Relaxed surfaces of PbAg3F6 (R-3)

Miller indices refer to the conventional cell with roughly a = 6.2 Å, c = 30.0 Å. A slab's termination, or an adsorbate's site, needn't be the most stable one. Unless it was free, the lattice is the bulk crystal's, which may come from another functional.

A (01-18) slab (24 Ag, 48 F and 8 Pb atoms), relaxed in r2SCAN with the first 32 atoms held:
80
Lattice="6.0325 0 0 0 17.6248 0 0 0 26.7755" pbc="T T F"
Ag 0 12 11.273
Ag 0 3.271 11.381
F 3.769 3.517 11.499
Ag 3.016 1.304 11.686
Pb 3.016 5.789 11.788
F 3.733 12.576 11.772
Pb 3.016 14.602 11.788
F 2.299 16.628 11.803
Ag 3.016 10.275 11.89
F 2.264 8.062 12.077
Ag 0 8.308 12.194
Ag 0 17.204 12.302
F 1.026 1.822 12.812
F 4.753 15.231 12.886
F 1.02 10.825 13.129
F 4.795 6.657 13.165
F 4.254 0.792 13.61
F 1.996 14.25 13.646
F 4.295 9.843 13.89
F 1.99 5.627 13.964
Ag 3.016 7.87 14.473
Ag 3.016 16.767 14.581
F 0.753 17.012 14.699
Ag 0 14.799 14.886
Pb 0 1.66 14.988
F 0.717 8.446 14.972
Pb 0 10.472 14.988
F 5.316 12.498 15.003
Ag 0 6.145 15.09
F 5.28 3.933 15.277
Ag 3.016 4.178 15.394
Ag 3.016 13.074 15.502
F 2.216 14.265 7.962
F 3.518 0.787 8.149
F 3.716 10.181 8.087
Ag 2.906 16.321 8.327
Pb 5.831 1.186 8.468
Pb 5.984 10.027 8.46
F 0.411 16.661 8.504
Ag 0.016 14.467 8.729
F 5.118 3.911 8.785
F 1.829 4.831 8.753
Ag 3.008 12.336 8.758
F 5.5 12.257 8.838
Ag 3.131 3.057 9.05
Ag 0.05 5.773 9.107
F 0.89 7.723 9.15
F 4.296 6.692 9.64
Ag 2.975 8.542 9.553
F 1.454 1.918 9.941
F 1.643 10.726 9.977
F 4.14 14.897 10.02
F 5.038 0.833 10.508
F 5.081 9.738 10.512
F 1.248 13.955 10.831
F 0.763 5.424 11.399
F 2.254 2.025 15.376
F 1.768 11.12 15.945
F 4.011 6.616 16.267
F 3.968 15.336 16.264
F 1.562 5.531 16.834
F 4.908 10.177 16.755
F 1.373 14.348 16.798
F 4.752 0.758 17.135
Ag 0.041 16.532 17.223
F 2.126 17.351 17.625
Ag 2.966 1.677 17.668
Ag 5.918 4.393 17.725
F 3.549 12.817 17.938
F 1.187 2.618 18.022
F 3.931 3.538 17.99
Ag 3 10.607 18.046
Ag 0.008 12.738 18.018
Pb 3.218 6.263 18.308
F 2.606 8.414 18.271
Pb 3.065 15.047 18.316
Ag 0.111 8.753 18.448
F 5.531 6.662 18.626
F 5.333 14.893 18.689
F 0.801 10.809 18.813

A (01-18) slab (24 Ag, 48 F and 8 Pb atoms), relaxed in r2SCAN with the first 32 atoms held:
80
Lattice="6.0325 0 0 0 17.6248 0 0 0 27.7372" pbc="T T F"
Ag 0 13.107 11.754
Ag 0 4.378 11.862
F 3.769 4.623 11.979
Ag 3.016 2.411 12.167
F 2.299 0.11 12.284
Pb 3.016 6.896 12.269
F 3.733 13.682 12.253
Pb 3.016 15.708 12.269
Ag 3.016 11.381 12.371
F 2.264 9.169 12.558
Ag 0 9.414 12.675
Ag 0 0.685 12.783
F 1.026 2.929 13.293
F 4.753 16.338 13.367
F 4.795 7.764 13.646
F 1.02 11.931 13.61
F 4.254 1.899 14.091
F 1.996 15.356 14.127
F 1.99 6.734 14.445
F 4.295 10.95 14.371
Ag 3.016 8.977 14.954
Ag 3.016 0.248 15.062
F 0.753 0.494 15.18
Ag 0 15.906 15.367
Pb 0 2.766 15.469
F 0.717 9.553 15.453
Pb 0 11.579 15.469
F 5.316 13.605 15.484
Ag 0 7.252 15.571
F 5.28 5.039 15.758
Ag 3.016 5.285 15.875
Ag 3.016 14.181 15.983
F 1.067 2.853 7.527
F 4.428 1.217 7.983
F 2.152 15.208 8.316
Ag 3.256 17.061 8.404
F 3.884 11.167 8.591
Pb 0.142 11.274 8.895
Pb 5.989 2.131 9.048
F 0.928 0.254 9.074
Ag 3.111 13.375 9.195
Ag 0.054 15.695 9.214
F 4.956 3.932 9.303
F 5.501 13.449 9.365
Ag 2.768 4.779 9.636
F 1.056 9.175 9.67
F 3.564 6.977 9.808
Ag 3.273 9.53 10.088
Ag 5.55 7.751 10.168
F 1.49 2.91 10.334
F 1.737 11.952 10.497
F 4.133 15.998 10.496
F 5.004 1.545 10.826
F 5.203 10.867 10.983
F 1.064 6.248 11.088
F 1.238 15.103 11.313
F 1.778 12.185 16.424
F 1.952 3.415 16.649
F 3.846 16.421 16.754
F 4.045 8.118 16.911
F 4.916 11.29 17.242
F 1.279 15.335 17.24
F 1.526 6.752 17.404
Ag 5.775 0.132 17.649
Ag 3.499 1.912 17.57
F 5.484 2.686 17.929
F 1.96 0.487 18.067
Ag 0.248 4.883 18.101
F 4.092 5.731 18.435
F 3.548 13.838 18.372
Ag 2.962 11.593 18.523
Ag 5.938 13.912 18.543
Pb 3.06 7.532 18.689
F 2.088 9.408 18.664
Pb 2.874 16.014 18.842
F 5.165 16.121 19.146
Ag 5.792 10.227 19.333
F 0.864 12.079 19.421
F 4.621 8.445 19.755
F 1.949 6.809 20.211
